Relaxed surfaces of CuAlP2S6 (P21)

Miller indices refer to the conventional cell with roughly a = 5.9 Å, b = 10.3 Å, c = 6.8 Å, beta = 107.0°. A slab's termination, or an adsorbate's site, needn't be the most stable one. Unless it was free, the lattice is the bulk crystal's, which may come from another functional.

A (001) slab (4 Al, 4 Cu, 8 P and 24 S atoms), relaxed in r2SCAN:
40
Lattice="5.9514 0 0 0 10.3269 0 0 0 23.9825" pbc="T T F"
S 0.453 4.954 6.942
S 3.343 3.523 6.979
S 3.659 6.986 6.957
S 0.621 1.752 7.114
S 0.342 8.755 7.065
S 3.475 10.189 7.109
Cu 1.475 6.883 7.243
P 4.42 5.138 7.492
P 1.536 0.032 7.614
Al 1.535 3.432 8.592
Al 4.418 8.609 8.682
P 4.42 5.189 9.676
P 1.538 10.299 9.796
Cu 4.478 1.719 10.128
S 5.618 3.591 10.221
S 2.476 5.02 10.168
S 5.328 6.916 10.177
S 2.289 1.822 10.336
S 2.614 8.68 10.293
S 5.502 10.108 10.342
S 4.429 4.944 13.64
S 1.691 6.986 13.647
S 1.366 3.516 13.689
S 4.604 1.753 13.805
S 4.314 8.755 13.762
S 1.504 10.183 13.814
Cu 5.453 6.883 13.855
P 2.442 5.136 14.186
P 5.512 0.026 14.307
Al 5.514 3.445 15.301
Al 2.445 8.595 15.39
P 2.444 5.195 16.369
P 5.512 10.301 16.49
Cu 2.505 1.719 16.74
S 3.638 3.592 16.918
S 0.505 5.026 16.874
S 3.359 6.915 16.868
S 0.321 1.822 17.025
S 0.637 8.686 17.003
S 3.527 10.118 17.04

A (001) slab with CO added as an adsorbate (8 Al, 1 C, 8 Cu, 1 O, 16 P and 48 S atoms), relaxed in r2SCAN with the first 40 atoms held:
82
Lattice="-11.9029 0 0 -5.9514 -10.3269 0 0 0 23.9825" pbc="T T F"
S -14.511 -6.804 5.729
S -8.56 -6.804 5.729
S -11.45 -5.373 5.692
S -5.499 -5.373 5.692
S -8.244 -3.341 5.707
S -2.292 -3.341 5.707
S -11.561 -1.571 5.815
S -5.609 -1.571 5.815
S -11.282 -8.575 5.864
S -5.331 -8.575 5.864
S -8.428 -0.138 5.859
S -2.477 -0.138 5.859
Cu -10.427 -3.444 5.993
Cu -4.476 -3.444 5.993
P -13.435 -5.189 6.242
P -7.483 -5.189 6.242
P -16.318 -10.295 6.364
P -10.367 -10.295 6.364
Al -10.368 -6.895 7.342
Al -4.416 -6.895 7.342
Al -7.485 -1.718 7.432
Al -1.534 -1.718 7.432
P -13.434 -5.138 8.426
P -7.483 -5.138 8.426
P -10.365 -0.027 8.546
P -4.414 -0.027 8.546
Cu -13.376 -8.608 8.878
Cu -7.425 -8.608 8.878
S -9.427 -5.307 8.918
S -3.475 -5.307 8.918
S -12.527 -3.411 8.927
S -6.575 -3.411 8.927
S -12.237 -6.736 8.971
S -6.285 -6.736 8.971
S -9.288 -1.647 9.043
S -3.337 -1.647 9.043
S -15.566 -8.505 9.086
S -9.614 -8.505 9.086
S -6.401 -0.219 9.092
S -0.449 -0.219 9.092
S -10.535 -6.81 12.446
S -13.427 -5.38 12.405
S -7.472 -5.379 12.402
S -10.213 -3.337 12.405
S -4.26 -3.338 12.415
S -4.583 -6.81 12.455
S -7.586 -1.571 12.529
S -1.636 -1.571 12.534
S -13.252 -8.576 12.569
S -7.305 -8.573 12.577
Cu -12.401 -3.444 12.616
Cu -6.45 -3.443 12.617
S -10.402 -0.134 12.582
S -4.446 -0.139 12.585
P -9.462 -5.187 12.944
P -3.511 -5.189 12.953
P -12.343 -10.298 13.074
P -6.392 -10.298 13.076
Al -12.345 -6.892 14.053
Al -6.379 -6.88 14.059
Al -9.465 -1.717 14.147
Al -3.508 -1.73 14.159
P -9.464 -5.129 15.125
P -3.505 -5.133 15.137
P -6.394 -0.025 15.258
P -0.441 -0.017 15.26
Cu -9.4 -8.605 15.504
S -11.405 -5.305 15.628
S -5.444 -5.302 15.646
S -8.556 -3.404 15.63
S -2.594 -3.409 15.637
S -14.225 -6.734 15.66
S -8.267 -6.73 15.677
S -11.585 -8.503 15.795
S -5.647 -8.501 15.786
S -11.262 -1.627 15.78
S -5.313 -1.638 15.772
S -8.37 -0.209 15.793
S -2.427 -0.207 15.809
Cu -15.344 -8.575 16.472
C -15.307 -8.522 18.329
O -15.282 -8.484 19.459

A (001) slab (8 Al, 8 Cu, 16 P and 48 S atoms), relaxed in r2SCAN with the first 40 atoms held:
80
Lattice="-11.9029 0 0 -5.9514 -10.3269 0 0 0 23.9825" pbc="T T F"
S -14.511 -6.804 5.729
S -8.56 -6.804 5.729
S -11.45 -5.373 5.692
S -5.499 -5.373 5.692
S -8.244 -3.341 5.707
S -2.292 -3.341 5.707
S -11.561 -1.571 5.815
S -5.609 -1.571 5.815
S -11.282 -8.575 5.864
S -5.331 -8.575 5.864
S -8.428 -0.138 5.859
S -2.477 -0.138 5.859
Cu -10.427 -3.444 5.993
Cu -4.476 -3.444 5.993
P -13.435 -5.189 6.242
P -7.483 -5.189 6.242
P -16.318 -10.295 6.364
P -10.367 -10.295 6.364
Al -10.368 -6.895 7.342
Al -4.416 -6.895 7.342
Al -7.485 -1.718 7.432
Al -1.534 -1.718 7.432
P -13.434 -5.138 8.426
P -7.483 -5.138 8.426
P -10.365 -0.027 8.546
P -4.414 -0.027 8.546
Cu -13.376 -8.608 8.878
Cu -7.425 -8.608 8.878
S -9.427 -5.307 8.918
S -3.475 -5.307 8.918
S -12.527 -3.411 8.927
S -6.575 -3.411 8.927
S -12.237 -6.736 8.971
S -6.285 -6.736 8.971
S -9.288 -1.647 9.043
S -3.337 -1.647 9.043
S -15.566 -8.505 9.086
S -9.614 -8.505 9.086
S -6.401 -0.219 9.092
S -0.449 -0.219 9.092
S -13.367 -5.394 12.425
S -7.415 -5.394 12.426
S -10.153 -3.352 12.434
S -4.202 -3.351 12.432
S -10.478 -6.823 12.477
S -4.527 -6.822 12.475
S -7.528 -1.584 12.548
S -1.577 -1.585 12.548
S -13.195 -8.586 12.596
S -7.243 -8.586 12.594
Cu -12.342 -3.458 12.639
Cu -6.391 -3.457 12.638
S -10.341 -0.152 12.603
S -4.389 -0.151 12.603
P -9.402 -5.202 12.974
P -3.451 -5.201 12.972
P -12.284 -10.313 13.095
P -6.334 -10.313 13.094
Al -12.281 -6.893 14.089
Al -6.329 -6.895 14.089
Al -9.398 -1.742 14.179
Al -3.447 -1.743 14.179
P -9.399 -5.142 15.157
P -3.447 -5.142 15.154
P -6.332 -0.038 15.278
P -0.381 -0.037 15.278
Cu -15.289 -8.621 15.515
Cu -9.339 -8.62 15.523
S -14.159 -6.748 15.702
S -8.208 -6.747 15.705
S -11.338 -5.309 15.66
S -5.386 -5.309 15.659
S -8.481 -3.422 15.654
S -2.528 -3.423 15.652
S -11.522 -8.517 15.814
S -5.57 -8.515 15.811
S -11.208 -1.652 15.792
S -5.257 -1.655 15.79
S -8.317 -0.22 15.827
S -2.366 -0.22 15.829
